Relaxed structures from a DFT study of these cases:
- HfCl4 adsorbed on a full inhibitor layer of acetylacetone (enol) (bound by Hacac + OH* → C5H7O2* + H2O; 3.6 per nm²), less one molecule per cell, on amorphous Al2O3 with 7.2 OH per nm²
- the reaction [C5H7O2]* + HfCl4 → Cl* + [C5H7O2]HfCl3* at a full inhibitor layer of acetylacetone (enol) (bound by Hacac + OH* → C5H7O2* + H2O; 3.6 per nm²), less one molecule per cell, on amorphous Al2O3 with 7.2 OH per nm²
- the reaction O-H* + HfCl4 → O-HfCl3* + HCl at a full inhibitor layer of acetylacetone (enol) (bound by Hacac + OH* → C5H7O2* + H2O; 3.6 per nm²) on amorphous Al2O3 with 7.2 OH per nm²
- the reaction O-H* + HfCl4 → O-HfCl3* + HCl at a full inhibitor layer of acetylacetone (enol) (bound by Hacac + OH* → C5H7O2* + H2O; 3.6 per nm²), less one molecule per cell, on amorphous Al2O3 with 7.2 OH per nm²
- the reaction [C5H7O2]* + HfCl4 → Cl* + [C5H7O2]HfCl3* at a full inhibitor layer of acetylacetone (enol) (bound by Hacac + OH* → C5H7O2* + H2O; 3.6 per nm²) on amorphous Al2O3 with 7.2 OH per nm²
- HfCl4 adsorbed on a full inhibitor layer of acetylacetone (enol) (bound by Hacac + OH* → C5H7O2* + H2O; 3.6 per nm²) on amorphous Al2O3 with 7.2 OH per nm²

They can include metastable forms and reference structures, such as a clean host or a free molecule. Learned potentials proposed many of the starting structures, and made any amorphous part.

A slab (Al36C15Cl3H31HfO64), relaxed in r2SCAN+rVV10 with the first 52 atoms held:
150
Lattice="10.3634 0 0 -0.0736 10.699 0 0 0 32.5" pbc="T T F"
H 0.559 4.656 6
H 9.607 0.713 6.199
H 5.632 10.403 6.731
O 0.467 5.129 6.829
O 9.748 10.666 6.761
H 9.216 6.821 7.071
O 5.081 10.394 7.52
H 5.85 3.325 7.611
H 1.074 0.032 7.696
O 8.667 6.339 7.703
O 9.895 2.857 7.856
O 7.309 9.059 7.923
O 7.394 1.112 8.008
O 5.21 2.731 8.013
O 2.407 3.369 8.13
Al 9.449 4.684 8.081
Al 1.776 5.05 8.104
O 2.843 6.349 8.106
Al 8.641 10.293 8.097
O 1.708 0.529 8.281
Al 1.059 2.227 8.485
Al 5.694 1.061 8.626
O 7.882 4.029 8.639
O 9.609 8.793 8.656
Al 8.473 2.212 8.85
Al 5.698 9.097 8.78
Al 8.071 7.672 8.858
O 3.776 9.044 9.201
Al 3.864 3.176 9.336
O 0.419 4.942 9.326
O 9.387 0.712 9.424
Al 3.141 7.388 9.432
O 4.031 1.361 9.509
O 6.329 7.542 9.528
Al 2.936 10.63 9.5
O 5.972 10.427 9.972
Al 6.879 4.149 10.114
O 0.801 2.328 10.245
O 5.134 4.168 10.174
Al 10.305 8.272 10.16
O 1.593 7.613 10.329
O 9.011 7.104 10.36
O 7.605 2.534 10.503
O 2.728 4.054 10.619
Al 0.226 0.58 10.739
O 4.096 6.629 10.674
Al 0.954 4.024 10.781
O 1.936 10.629 10.955
O 7.274 5.504 11.122
Al 5.875 6.843 11.183
O 9.971 9.604 11.252
Al 4.009 4.947 11.604
Al 8.873 5.956 11.727
Al 5.949 10.164 11.699
O 10.035 4.592 11.923
Al 1.953 7.216 12.025
Al 8.115 1.835 12.054
O 9.812 1.294 12.226
O 6.41 8.419 12.205
O 7.13 0.507 12.462
O 2.487 5.636 12.559
O 5.211 5.974 12.616
O 0.251 7.42 12.649
O 4.424 10.482 12.621
O 4.61 3.48 12.747
Al 2.553 10.391 12.662
O 2.718 8.522 12.9
Al 10.03 9.125 12.887
O 7.787 3.155 13.186
O 2.323 1.35 13.385
O 8.619 5.928 13.608
O 0.828 10.174 13.615
Al 0.363 1.187 13.774
Al 3.534 2.542 13.794
Al 6.108 3.137 13.823
Al 9.569 4.304 13.77
Al 7.089 8.453 13.887
O 0.354 2.956 14.063
O 8.861 8.53 14.054
Al 2.302 5.308 14.286
Al 5.181 6.055 14.314
Al 10.024 7.007 14.42
Al 4.941 10.676 14.363
O 5.001 1.758 14.521
H 1.193 3.251 14.519
O 0.599 5.509 14.517
Al 2.898 8.272 14.658
O 6.567 9.949 14.697
O 2.749 3.74 14.78
O 6.061 4.601 14.848
O 6.53 7.081 14.85
O 3.52 6.575 14.877
O 9.373 1.002 15.084
O 1.134 8.091 15.218
H 0.824 9.016 15.238
O 3.736 9.68 15.155
Al 7.579 5.551 15.304
O 8.771 4.17 15.45
Al 7.802 0.186 15.705
O 7.3 1.967 15.753
Al 9.09 2.546 16.049
O 9.158 6.634 16.138
H 6.593 2.135 16.382
O 0.525 2.674 16.611
O 8.775 9.839 16.8
H 1.125 5.117 16.908
H 2.86 1.232 16.975
H 3.013 2.975 17.011
H 1.319 6.871 16.961
O 6.416 0.089 17.094
O 6.858 5.611 17.09
C 9.68 6.106 17.214
C 0.792 6.034 17.407
C 2.609 2.125 17.563
C 1.123 2.232 17.641
H 5.316 6.504 17.607
O 8.661 2.269 17.878
H 0.185 8.523 17.958
C 8.578 9.336 17.961
C 7.535 5.317 18.13
C 6.269 10.065 18.131
C 8.905 5.541 18.221
O 4.624 6.826 18.219
H 4.188 9.722 18.232
H 3.06 2.033 18.549
H 1.018 5.945 18.469
C 7.344 9.304 18.603
C 9.807 8.879 18.67
C 0.429 1.847 18.798
C 9.409 1.927 18.865
C 4.976 10.12 18.877
H 4.793 0.461 19.085
H 7.031 3.54 19.098
H 5.743 4.72 19.137
H 9.423 5.181 19.099
C 6.821 4.605 19.233
H 10.244 9.755 19.161
H 9.602 8.128 19.43
H 7.259 8.795 19.554
H 0.985 1.517 19.664
H 5.016 9.572 19.818
H 7.744 1.16 19.961
Hf 3.947 6.741 19.956
C 8.706 1.632 20.157
H 7.164 4.902 20.223
Cl 3.061 4.618 20.341
Cl 2.243 8.295 20.276
H 8.522 2.569 20.69
H 9.306 0.995 20.805
Cl 5.627 7.167 21.518

A slab (Al36C15H32O64), relaxed in r2SCAN+rVV10 with the first 52 atoms held:
147
Lattice="10.3634 0 0 -0.0736 10.699 0 0 0 30" pbc="T T F"
H 0.559 4.656 6
H 9.607 0.713 6.199
H 5.632 10.403 6.731
O 0.467 5.129 6.829
O 9.748 10.666 6.761
H 9.216 6.821 7.071
O 5.081 10.394 7.52
H 5.85 3.325 7.611
H 1.074 0.032 7.696
O 8.667 6.339 7.703
O 9.895 2.857 7.856
O 7.309 9.059 7.923
O 7.394 1.112 8.008
O 5.21 2.731 8.013
O 2.407 3.369 8.13
Al 9.449 4.684 8.081
Al 1.776 5.05 8.104
O 2.843 6.349 8.106
Al 8.641 10.293 8.097
O 1.708 0.529 8.281
Al 1.059 2.227 8.485
Al 5.694 1.061 8.626
O 7.882 4.029 8.639
O 9.609 8.793 8.656
Al 8.473 2.212 8.85
Al 5.698 9.097 8.78
Al 8.071 7.672 8.858
O 3.776 9.044 9.201
Al 3.864 3.176 9.336
O 0.419 4.942 9.326
O 9.387 0.712 9.424
Al 3.141 7.388 9.432
O 4.031 1.361 9.509
O 6.329 7.542 9.528
Al 2.936 10.63 9.5
O 5.972 10.427 9.972
Al 6.879 4.149 10.114
O 0.801 2.328 10.245
O 5.134 4.168 10.174
Al 10.305 8.272 10.16
O 1.593 7.613 10.329
O 9.011 7.104 10.36
O 7.605 2.534 10.503
O 2.728 4.054 10.619
Al 0.226 0.58 10.739
O 4.096 6.629 10.674
Al 0.954 4.024 10.781
O 1.936 10.629 10.955
O 7.274 5.504 11.122
Al 5.875 6.843 11.183
O 9.971 9.604 11.252
Al 4.009 4.947 11.604
Al 5.883 10.113 11.641
Al 8.887 5.951 11.726
O 10.033 4.54 11.948
Al 8.017 1.816 12.085
Al 2.001 7.261 12.069
O 9.736 1.313 12.21
O 6.408 8.453 12.21
O 2.486 5.642 12.549
O 4.383 10.513 12.51
O 6.847 0.592 12.554
O 5.227 5.983 12.612
O 0.265 7.392 12.61
O 4.505 3.547 12.749
Al 2.546 10.392 12.683
Al 10.094 9.091 12.896
O 2.73 8.531 13.062
O 7.683 3.125 13.2
O 2.295 1.396 13.356
O 0.857 10.206 13.55
O 8.609 5.935 13.568
Al 0.333 1.166 13.735
Al 6.019 3.312 13.748
Al 3.5 2.556 13.825
Al 9.59 4.351 13.796
Al 7.119 8.491 13.901
Al 5.405 0.218 14.029
O 8.875 8.522 14.015
Al 2.29 5.312 14.276
Al 5.159 6.141 14.315
O 0.247 2.89 14.354
Al 9.988 6.992 14.399
O 5.084 1.889 14.474
O 0.571 5.478 14.48
H 1.195 3.227 14.646
O 6.73 10.014 14.742
O 2.605 3.698 14.793
O 6.008 4.68 14.846
O 6.524 7.138 14.838
O 9.312 0.896 14.944
O 3.498 6.541 14.864
Al 2.882 8.311 14.929
O 4.002 9.894 14.936
O 0.989 8.057 15.127
O 8.658 4.143 15.384
Al 7.533 5.579 15.353
H 0.627 8.75 15.698
Al 9.141 2.502 15.789
Al 7.997 0.009 15.929
H 4.136 9.904 15.9
O 9.106 6.594 16.089
O 7.659 1.716 16.493
O 3.065 8.499 16.721
O 9.248 9.785 16.847
H 0.998 5.001 16.875
H 1.287 6.745 16.891
O 6.798 5.69 17.086
H 1.881 0.822 17.162
O 10.217 2.621 17.183
C 9.618 6.1 17.208
H 3.26 7.675 17.169
O 6.656 10.134 17.255
H 7.507 1.927 17.436
H 2.4 2.484 17.394
C 0.727 5.944 17.362
C 1.88 1.654 17.878
H 0.955 8.742 17.871
C 9.241 9.314 18.05
C 0.457 2.033 18.158
C 7.42 5.597 18.179
C 8.821 5.69 18.252
H 0.986 5.866 18.417
C 6.831 9.562 18.369
C 0.211 8.979 18.632
H 4.791 9.017 18.576
H 2.42 1.336 18.769
C 8.095 9.156 18.819
O 7.943 2.344 19.076
H 9.307 5.391 19.17
C 5.61 9.364 19.21
H 0.57 9.872 19.154
H 5.594 5.657 19.266
C 10.246 1.768 19.385
C 6.619 5.322 19.407
H 0.139 8.173 19.361
H 6.619 4.236 19.56
H 5.31 10.336 19.614
C 8.884 1.959 19.789
H 8.189 8.703 19.796
H 5.78 8.677 20.038
H 0.543 1.358 20.14
H 7.062 5.782 20.291
C 8.592 1.629 21.241
H 8.809 0.575 21.432
H 7.546 1.827 21.463
H 9.231 2.212 21.909

A slab (Al36C15Cl4H32HfO64), relaxed in r2SCAN+rVV10 with the first 52 atoms held:
152
Lattice="10.3634 0 0 -0.0736 10.699 0 0 0 32.5" pbc="T T F"
H 0.559 4.656 6
H 9.607 0.713 6.199
H 5.632 10.403 6.731
O 0.467 5.129 6.829
O 9.748 10.666 6.761
H 9.216 6.821 7.071
O 5.081 10.394 7.52
H 5.85 3.325 7.611
H 1.074 0.032 7.696
O 8.667 6.339 7.703
O 9.895 2.857 7.856
O 7.309 9.059 7.923
O 7.394 1.112 8.008
O 5.21 2.731 8.013
O 2.407 3.369 8.13
Al 9.449 4.684 8.081
Al 1.776 5.05 8.104
O 2.843 6.349 8.106
Al 8.641 10.293 8.097
O 1.708 0.529 8.281
Al 1.059 2.227 8.485
Al 5.694 1.061 8.626
O 7.882 4.029 8.639
O 9.609 8.793 8.656
Al 8.473 2.212 8.85
Al 5.698 9.097 8.78
Al 8.071 7.672 8.858
O 3.776 9.044 9.201
Al 3.864 3.176 9.336
O 0.419 4.942 9.326
O 9.387 0.712 9.424
Al 3.141 7.388 9.432
O 4.031 1.361 9.509
O 6.329 7.542 9.528
Al 2.936 10.63 9.5
O 5.972 10.427 9.972
Al 6.879 4.149 10.114
O 0.801 2.328 10.245
O 5.134 4.168 10.174
Al 10.305 8.272 10.16
O 1.593 7.613 10.329
O 9.011 7.104 10.36
O 7.605 2.534 10.503
O 2.728 4.054 10.619
Al 0.226 0.58 10.739
O 4.096 6.629 10.674
Al 0.954 4.024 10.781
O 1.936 10.629 10.955
O 7.274 5.504 11.122
Al 5.875 6.843 11.183
O 9.971 9.604 11.252
Al 4.009 4.947 11.604
Al 5.917 10.143 11.646
Al 8.902 5.937 11.74
O 10.029 4.538 11.964
Al 8.063 1.836 12.09
Al 1.991 7.254 12.071
O 9.759 1.305 12.2
O 6.409 8.457 12.18
O 4.403 10.505 12.504
O 6.894 0.613 12.563
O 2.458 5.631 12.556
O 5.219 5.975 12.609
O 0.232 7.376 12.604
O 4.56 3.529 12.718
Al 2.56 10.367 12.673
Al 10.058 9.101 12.881
O 2.771 8.503 13.049
O 7.775 3.15 13.259
O 2.33 1.365 13.367
O 0.892 10.163 13.516
O 8.595 5.89 13.633
Al 0.339 1.152 13.745
Al 6.055 3.293 13.746
Al 3.518 2.563 13.788
Al 9.5 4.234 13.873
Al 7.078 8.47 13.859
O 8.837 8.513 13.993
Al 5.314 0.194 14.058
O 0.266 2.877 14.275
Al 2.243 5.293 14.282
Al 5.114 6.095 14.308
Al 9.99 6.977 14.386
O 5.089 1.885 14.463
H 1.164 3.211 14.577
O 0.537 5.465 14.598
O 6.625 9.958 14.742
O 2.686 3.714 14.772
O 6.459 7.141 14.79
O 9.44 0.622 14.867
O 6.024 4.663 14.851
O 3.471 6.507 14.87
Al 2.907 8.277 14.934
O 3.902 9.928 14.943
O 1.002 8.072 15.074
H 0.734 9.007 15.065
Al 7.492 5.663 15.344
Al 8.033 0.075 15.595
O 8.613 4.231 15.584
H 4.027 10.058 15.902
H 1.99 0.609 16.031
O 8.973 6.788 16.079
O 7.349 1.649 16.191
Al 8.552 2.867 16.613
H 6.505 1.406 16.677
O 3.135 8.469 16.711
H 0.431 10.599 16.717
C 1.351 0.547 16.922
O 6.645 5.9 17.032
H 0.978 6.792 17.146
O 5.368 0.391 17.213
H 2.864 7.722 17.243
O 8.225 9.974 17.168
C 0.877 1.909 17.289
O 9.98 2.126 17.299
C 9.269 6.977 17.327
H 0.447 8.438 17.287
H 2.983 5.506 17.385
H 2.858 2.626 17.469
C 1.818 2.878 17.628
H 1.988 0.131 17.704
C 0.27 7.434 17.665
C 1.541 4.137 18.131
C 6.981 6.481 18.089
O 0.345 4.534 18.434
C 2.679 5.082 18.351
C 8.346 6.787 18.363
C 7.963 10.18 18.426
C 5.46 10.663 18.381
H 5.157 7.431 18.468
Cl 7.65 3.428 18.609
H 3.547 4.538 18.722
H 0.44 7.4 18.737
H 3.621 9.694 18.667
H 2.411 5.877 19.043
C 5.893 6.853 19.036
H 9.898 9.431 18.992
C 6.724 10.411 18.991
C 4.23 10.424 19.21
H 9.68 0.429 19.343
H 3.725 0.65 19.28
H 8.584 7.283 19.3
C 9.148 10.133 19.343
H 5.405 5.945 19.395
H 6.251 7.424 19.888
Hf 9.423 4.699 20.013
H 6.707 10.37 20.072
H 4.449 10.058 20.211
H 8.872 9.904 20.371
Cl 10.258 2.779 21.023
Cl 0.402 6.346 21.055
Cl 7.561 5.176 21.404

A slab (Al36C15Cl4H32HfO64), relaxed in r2SCAN+rVV10 with the first 52 atoms held:
152
Lattice="10.3634 0 0 -0.0736 10.699 0 0 0 32.5" pbc="T T F"
H 0.559 4.656 6
H 9.607 0.713 6.199
H 5.632 10.403 6.731
O 0.467 5.129 6.829
O 9.748 10.666 6.761
H 9.216 6.821 7.071
O 5.081 10.394 7.52
H 5.85 3.325 7.611
H 1.074 0.032 7.696
O 8.667 6.339 7.703
O 9.895 2.857 7.856
O 7.309 9.059 7.923
O 7.394 1.112 8.008
O 5.21 2.731 8.013
O 2.407 3.369 8.13
Al 9.449 4.684 8.081
Al 1.776 5.05 8.104
O 2.843 6.349 8.106
Al 8.641 10.293 8.097
O 1.708 0.529 8.281
Al 1.059 2.227 8.485
Al 5.694 1.061 8.626
O 7.882 4.029 8.639
O 9.609 8.793 8.656
Al 8.473 2.212 8.85
Al 5.698 9.097 8.78
Al 8.071 7.672 8.858
O 3.776 9.044 9.201
Al 3.864 3.176 9.336
O 0.419 4.942 9.326
O 9.387 0.712 9.424
Al 3.141 7.388 9.432
O 4.031 1.361 9.509
O 6.329 7.542 9.528
Al 2.936 10.63 9.5
O 5.972 10.427 9.972
Al 6.879 4.149 10.114
O 0.801 2.328 10.245
O 5.134 4.168 10.174
Al 10.305 8.272 10.16
O 1.593 7.613 10.329
O 9.011 7.104 10.36
O 7.605 2.534 10.503
O 2.728 4.054 10.619
Al 0.226 0.58 10.739
O 4.096 6.629 10.674
Al 0.954 4.024 10.781
O 1.936 10.629 10.955
O 7.274 5.504 11.122
Al 5.875 6.843 11.183
O 9.971 9.604 11.252
Al 4.009 4.947 11.604
Al 5.917 10.146 11.644
Al 8.902 5.938 11.737
O 10.026 4.535 11.964
Al 8.064 1.838 12.09
Al 1.997 7.249 12.066
O 9.756 1.301 12.209
O 6.41 8.465 12.182
O 4.406 10.515 12.501
O 6.89 0.618 12.567
O 2.46 5.628 12.56
O 5.219 5.978 12.606
O 0.238 7.37 12.6
O 4.566 3.53 12.712
Al 2.566 10.376 12.669
Al 10.081 9.101 12.888
O 2.779 8.501 13.036
O 7.782 3.152 13.264
O 2.332 1.379 13.354
O 0.916 10.166 13.503
O 8.588 5.892 13.63
Al 0.351 1.142 13.749
Al 6.057 3.301 13.742
Al 3.521 2.567 13.782
Al 9.492 4.23 13.875
Al 7.087 8.49 13.859
O 8.845 8.505 13.983
Al 5.33 0.205 14.052
O 0.252 2.867 14.287
Al 2.238 5.295 14.289
Al 5.108 6.109 14.302
Al 9.984 6.971 14.371
O 5.096 1.894 14.463
H 1.15 3.206 14.576
O 0.526 5.458 14.592
O 2.688 3.716 14.768
O 6.02 4.675 14.839
O 6.454 7.159 14.781
O 6.647 9.979 14.755
O 9.483 0.561 14.896
O 3.468 6.516 14.868
Al 2.903 8.29 14.909
O 3.916 9.926 14.926
O 0.999 8.046 15.062
Al 7.482 5.68 15.331
H 0.687 8.936 15.276
Al 8.043 0.103 15.628
O 8.607 4.265 15.59
H 4.043 10.047 15.885
O 8.945 6.819 16.094
H 0.836 0.326 16.244
O 7.378 1.701 16.188
H 2.514 0.953 16.519
H 6.512 1.477 16.636
Al 8.537 2.945 16.667
O 3.105 8.471 16.695
C 1.509 0.846 16.928
O 6.591 5.91 17.008
O 5.334 0.448 17.154
H 0.896 7.354 17.156
H 3.012 7.643 17.168
O 8.156 10.052 17.241
C 0.916 2.163 17.283
O 9.999 2.237 17.32
C 9.163 7.119 17.331
H 2.819 3.061 17.45
H 0.003 8.838 17.36
C 1.762 3.219 17.615
C 0.064 7.798 17.688
H 1.599 0.235 17.833
H 3.271 5.385 17.819
C 6.878 6.543 18.047
C 1.394 4.43 18.174
C 5.462 0.09 18.348
H 5.09 7.586 18.325
O 0.17 4.76 18.43
C 8.225 6.891 18.356
C 7.888 10.365 18.479
Cl 7.575 3.494 18.622
C 2.48 5.378 18.573
H 3.526 9.841 18.584
H 2.094 6.377 18.757
H 0.226 7.781 18.761
H 9.972 0.161 18.948
C 5.756 6.961 18.932
C 6.643 10.629 19.008
C 4.137 10.555 19.146
H 3.646 0.789 19.217
H 5.197 6.079 19.247
H 8.389 7.471 19.259
C 9.056 10.358 19.422
H 2.919 5.022 19.511
H 9.375 9.341 19.658
H 6.089 7.51 19.808
Hf 9.246 4.929 20.013
H 4.335 10.179 20.148
H 6.609 10.688 20.089
H 8.893 0.167 20.353
Cl 10.175 3.057 21.047
Cl 0.163 6.623 21.055
Cl 7.339 5.322 21.368

A slab (Al36C15Cl4H32HfO64), relaxed in r2SCAN+rVV10 with the first 52 atoms held:
152
Lattice="10.3634 0 0 -0.0736 10.699 0 0 0 32.5" pbc="T T F"
H 0.559 4.656 6
H 9.607 0.713 6.199
H 5.632 10.403 6.731
O 0.467 5.129 6.829
O 9.748 10.666 6.761
H 9.216 6.821 7.071
O 5.081 10.394 7.52
H 5.85 3.325 7.611
H 1.074 0.032 7.696
O 8.667 6.339 7.703
O 9.895 2.857 7.856
O 7.309 9.059 7.923
O 7.394 1.112 8.008
O 5.21 2.731 8.013
O 2.407 3.369 8.13
Al 9.449 4.684 8.081
Al 1.776 5.05 8.104
O 2.843 6.349 8.106
Al 8.641 10.293 8.097
O 1.708 0.529 8.281
Al 1.059 2.227 8.485
Al 5.694 1.061 8.626
O 7.882 4.029 8.639
O 9.609 8.793 8.656
Al 8.473 2.212 8.85
Al 5.698 9.097 8.78
Al 8.071 7.672 8.858
O 3.776 9.044 9.201
Al 3.864 3.176 9.336
O 0.419 4.942 9.326
O 9.387 0.712 9.424
Al 3.141 7.388 9.432
O 4.031 1.361 9.509
O 6.329 7.542 9.528
Al 2.936 10.63 9.5
O 5.972 10.427 9.972
Al 6.879 4.149 10.114
O 0.801 2.328 10.245
O 5.134 4.168 10.174
Al 10.305 8.272 10.16
O 1.593 7.613 10.329
O 9.011 7.104 10.36
O 7.605 2.534 10.503
O 2.728 4.054 10.619
Al 0.226 0.58 10.739
O 4.096 6.629 10.674
Al 0.954 4.024 10.781
O 1.936 10.629 10.955
O 7.274 5.504 11.122
Al 5.875 6.843 11.183
O 9.971 9.604 11.252
Al 4.009 4.947 11.604
Al 5.901 10.117 11.642
Al 8.886 5.95 11.724
O 10.031 4.578 11.925
Al 8.034 1.824 12.083
Al 2.002 7.265 12.068
O 9.725 1.277 12.216
O 6.423 8.447 12.197
O 4.406 10.496 12.517
O 6.862 0.598 12.571
O 2.486 5.647 12.552
O 5.226 5.979 12.61
O 0.267 7.401 12.621
O 4.558 3.522 12.71
Al 2.556 10.401 12.687
Al 10.107 9.11 12.895
O 2.723 8.544 13.06
O 7.731 3.16 13.181
O 2.369 1.371 13.384
O 8.624 5.926 13.598
O 0.839 10.241 13.573
Al 6.059 3.3 13.719
Al 0.335 1.219 13.754
Al 3.552 2.559 13.809
Al 9.591 4.313 13.795
Al 7.121 8.456 13.879
Al 5.427 0.211 14.03
O 0.391 2.975 14.029
O 8.879 8.549 14.016
Al 2.3 5.322 14.28
Al 5.165 6.112 14.311
Al 10.018 6.998 14.396
O 5.126 1.887 14.477
H 1.238 3.255 14.482
O 0.59 5.492 14.547
O 6.739 9.97 14.746
O 2.75 3.747 14.79
O 6.041 4.656 14.83
O 6.525 7.118 14.822
O 3.516 6.55 14.857
Al 2.894 8.305 14.924
O 4.027 9.882 14.949
O 9.356 1.083 15.032
O 1.007 8.086 15.125
Al 7.559 5.565 15.324
O 8.707 4.127 15.433
H 0.605 8.845 15.584
Al 8.046 10.635 15.788
H 4.166 9.842 15.911
O 9.052 6.68 16.067
Al 9.019 2.558 16.163
O 7.467 1.564 16.319
O 9.54 9.777 16.573
O 0.444 2.519 16.718
O 3.132 8.426 16.73
H 2.877 3.35 16.848
H 6.822 1.717 17.008
O 6.754 5.688 17.037
H 0.948 5.661 17.071
H 3.522 7.617 17.066
H 1.093 7.385 17.195
H 1.43 0.187 17.334
C 9.456 6.561 17.305
O 7.084 9.9 17.356
C 0.546 6.535 17.597
H 2.886 1.842 17.741
C 1.033 2.882 17.791
C 2.523 2.874 17.769
C 9.861 10.04 17.797
H 1.507 9.266 17.927
O 8.58 3.011 18.008
C 0.949 10.195 18.075
C 7.213 6.046 18.152
C 8.556 6.398 18.347
C 7.553 9.922 18.532
H 2.931 3.382 18.642
H 0.723 6.426 18.665
C 8.91 10.161 18.804
C 0.354 3.241 18.954
C 9.324 3.234 19.012
Cl 5.597 2.146 19.123
H 5.484 6.801 19.101
H 1.129 10.577 19.078
H 5.711 5.074 19.296
C 6.237 6.03 19.289
H 5.581 9.684 19.334
H 8.939 6.466 19.356
C 6.616 9.631 19.668
H 0.922 3.492 19.839
H 9.239 10.299 19.826
H 6.817 8.625 20.043
H 7.742 4.033 20.21
C 8.646 3.441 20.335
H 6.702 6.215 20.256
H 6.791 10.317 20.5
H 8.345 2.463 20.724
Hf 4.495 2.15 21.133
H 9.307 3.909 21.063
Cl 2.882 0.513 21.222
Cl 3.568 4.227 21.518
Cl 6.048 1.743 22.785

A slab (Al36C15Cl4H32HfO64), relaxed in r2SCAN+rVV10 with the first 52 atoms held:
152
Lattice="10.3634 0 0 -0.0736 10.699 0 0 0 32.5" pbc="T T F"
H 0.559 4.656 6
H 9.607 0.713 6.199
H 5.632 10.403 6.731
O 0.467 5.129 6.829
O 9.748 10.666 6.761
H 9.216 6.821 7.071
O 5.081 10.394 7.52
H 5.85 3.325 7.611
H 1.074 0.032 7.696
O 8.667 6.339 7.703
O 9.895 2.857 7.856
O 7.309 9.059 7.923
O 7.394 1.112 8.008
O 5.21 2.731 8.013
O 2.407 3.369 8.13
Al 9.449 4.684 8.081
Al 1.776 5.05 8.104
O 2.843 6.349 8.106
Al 8.641 10.293 8.097
O 1.708 0.529 8.281
Al 1.059 2.227 8.485
Al 5.694 1.061 8.626
O 7.882 4.029 8.639
O 9.609 8.793 8.656
Al 8.473 2.212 8.85
Al 5.698 9.097 8.78
Al 8.071 7.672 8.858
O 3.776 9.044 9.201
Al 3.864 3.176 9.336
O 0.419 4.942 9.326
O 9.387 0.712 9.424
Al 3.141 7.388 9.432
O 4.031 1.361 9.509
O 6.329 7.542 9.528
Al 2.936 10.63 9.5
O 5.972 10.427 9.972
Al 6.879 4.149 10.114
O 0.801 2.328 10.245
O 5.134 4.168 10.174
Al 10.305 8.272 10.16
O 1.593 7.613 10.329
O 9.011 7.104 10.36
O 7.605 2.534 10.503
O 2.728 4.054 10.619
Al 0.226 0.58 10.739
O 4.096 6.629 10.674
Al 0.954 4.024 10.781
O 1.936 10.629 10.955
O 7.274 5.504 11.122
Al 5.875 6.843 11.183
O 9.971 9.604 11.252
Al 4.009 4.947 11.604
Al 5.9 10.114 11.64
Al 8.884 5.951 11.72
O 10.024 4.574 11.915
Al 8.028 1.828 12.084
Al 2.004 7.264 12.069
O 9.714 1.263 12.225
O 6.429 8.446 12.195
O 4.392 10.482 12.502
O 6.836 0.622 12.559
O 2.497 5.649 12.552
O 5.229 5.987 12.619
O 0.268 7.401 12.615
O 4.556 3.532 12.723
Al 2.547 10.395 12.687
Al 10.097 9.105 12.894
O 2.718 8.539 13.07
O 7.735 3.163 13.189
O 2.354 1.367 13.383
O 8.615 5.922 13.59
O 0.838 10.225 13.579
Al 6.059 3.288 13.742
Al 0.322 1.194 13.767
Al 3.53 2.566 13.808
Al 9.582 4.312 13.775
Al 7.127 8.451 13.879
Al 5.393 0.211 14.01
O 0.358 2.954 14.03
O 8.882 8.525 14.017
Al 2.307 5.317 14.278
Al 5.17 6.113 14.323
Al 10.015 6.989 14.384
O 5.09 1.88 14.473
H 1.202 3.241 14.486
O 0.59 5.485 14.492
O 6.716 9.972 14.698
O 2.731 3.742 14.801
O 6.536 7.116 14.84
O 6.048 4.655 14.85
O 3.517 6.553 14.872
Al 2.894 8.31 14.935
O 4.014 9.881 14.946
O 9.359 1.018 15.074
O 1.003 8.064 15.145
Al 7.572 5.567 15.33
O 8.741 4.145 15.441
H 0.631 8.814 15.63
Al 7.949 0.06 15.81
H 4.171 9.876 15.905
O 7.366 1.775 16.06
Al 9.059 2.55 16.104
O 9.12 6.636 16.08
O 0.518 2.504 16.6
H 6.664 1.982 16.679
O 3.085 8.482 16.746
H 0.982 5.128 16.823
O 9.127 9.824 16.827
H 2.668 0.99 17.027
H 3.056 2.699 16.976
H 1.31 6.852 16.979
O 6.823 5.692 17.077
H 3.372 7.656 17.14
C 9.621 6.221 17.221
O 6.577 10.344 17.217
C 0.721 6.032 17.386
C 2.567 1.93 17.581
C 1.114 2.252 17.691
H 0.797 8.771 17.912
O 8.696 2.685 17.977
C 9.116 9.452 18.058
C 7.417 5.763 18.185
C 8.806 5.916 18.294
H 0.956 5.875 18.438
C 6.723 9.821 18.36
H 3.047 1.824 18.552
H 4.689 9.264 18.585
C 0.086 9.133 18.656
C 7.968 9.393 18.843
C 0.447 2.252 18.926
C 9.436 2.475 18.996
H 0.5 10.068 19.051
H 9.274 5.733 19.25
C 5.485 9.705 19.194
H 6.039 4.68 19.387
C 6.564 5.638 19.409
H 5.803 6.421 19.376
H 5.22 0.01 19.47
H 0.001 8.426 19.481
H 1.001 2.047 19.832
H 8.044 9.004 19.849
Cl 2.986 7.266 20.132
H 5.643 9.124 20.101
H 7.975 1.657 20.294
C 8.724 2.453 20.315
H 7.139 5.728 20.33
H 8.189 3.395 20.452
Cl 3.589 3.603 20.898
H 9.4 2.293 21.152
Hf 2.538 5.537 21.574
Cl 0.257 5.233 21.708
Cl 3.322 6.093 23.664
